Relaxed structures: I4/mmm TiAl3(112) on P-31m Ta2N(10-10)

1 cell of TiAl3(112) on 1 of Ta2N(10-10), with [11-1] along [0001]; the film is strained by −2.2% and −2.6% in the plane and +0.6% along its normal. The learned potential PET-MAD placed the film on the substrate, for up to three pairs of terminations. DFT then relaxed up to 6 Å on each side of the interface, with the rest of the substrate held and the rest of the film rigid, and the same atoms of each slab alone.

The interface (18 Al, 9 N, 18 Ta and 6 Ti atoms), relaxed in r2SCAN+rVV10:
51
Lattice="4.9232 0 0 0 5.2791 0 0 0 40.32" pbc="T T F"
N 2.459 2.641 7.214
Ta 3.489 0.927 7.369
Ta 1.423 4.347 7.361
N 0 0.001 8.674
Ta 1.209 1.736 8.744
Ta 3.714 3.539 8.741
Ta 3.705 0.862 10.273
N 2.462 2.643 10.267
Ta 1.208 4.417 10.273
Ta 1.22 1.767 11.801
Ta 3.703 3.51 11.799
N 2.462 5.278 11.797
Ta 3.71 0.88 13.322
N 0 2.64 13.322
Ta 1.213 4.399 13.322
Ta 1.214 1.76 14.85
Ta 3.703 3.508 14.844
N 2.462 5.273 14.848
Ta 3.707 0.867 16.371
N 2.458 2.633 16.373
Ta 1.206 4.399 16.365
Ta 1.196 1.759 17.92
Ta 3.72 3.494 17.913
N 4.904 5.276 17.939
Ta 1.373 4.392 19.293
Ta 3.547 0.868 19.355
N 2.467 2.636 19.391
Ti 2.236 2.534 21.477
Al 4.763 3.88 21.564
Al 4.801 1.23 21.741
Al 2.353 5.181 21.748
Al 0.88 2.594 23.926
Al 3.339 3.898 23.923
Al 3.317 1.258 23.972
Ti 0.857 5.227 23.968
Al 1.917 1.284 26.241
Ti 4.378 2.599 26.239
Al 1.916 3.913 26.24
Al 4.378 5.238 26.24
Al 0.513 1.274 28.535
Al 2.976 2.599 28.535
Al 0.514 3.923 28.536
Ti 2.975 5.238 28.535
Al 4.024 1.283 30.832
Ti 1.553 2.599 30.843
Al 4.023 3.913 30.833
Al 1.588 5.238 30.801
Al 2.575 1.254 33.131
Al 2.575 3.949 33.133
Ti 0.171 5.241 33.063
Al 0.029 2.602 33.186

The strained slab of I4/mmm TiAl3(112) alone (18 Al and 6 Ti atoms), relaxed in r2SCAN+rVV10:
24
Lattice="4.9232 0 0 0 5.2791 0 0 0 25.6" pbc="T T F"
Al 2.314 5.208 6.913
Al 4.702 1.285 7.036
Al 4.702 3.852 7.036
Ti 2.203 2.568 7.132
Al 3.285 1.243 9.338
Al 3.285 3.894 9.338
Ti 0.83 5.208 9.316
Al 0.802 2.568 9.38
Al 1.89 1.253 11.657
Ti 4.351 2.568 11.655
Al 1.889 3.883 11.656
Al 4.351 5.208 11.656
Al 0.486 1.243 13.951
Al 2.948 2.568 13.951
Al 0.487 3.893 13.952
Ti 2.948 5.208 13.95
Al 3.997 1.252 16.248
Al 3.995 3.882 16.249
Al 1.561 5.208 16.217
Ti 1.526 2.569 16.259
Al 2.548 1.224 18.547
Al 2.548 3.919 18.549
Ti 0.143 5.211 18.479
Al 0.002 2.572 18.602
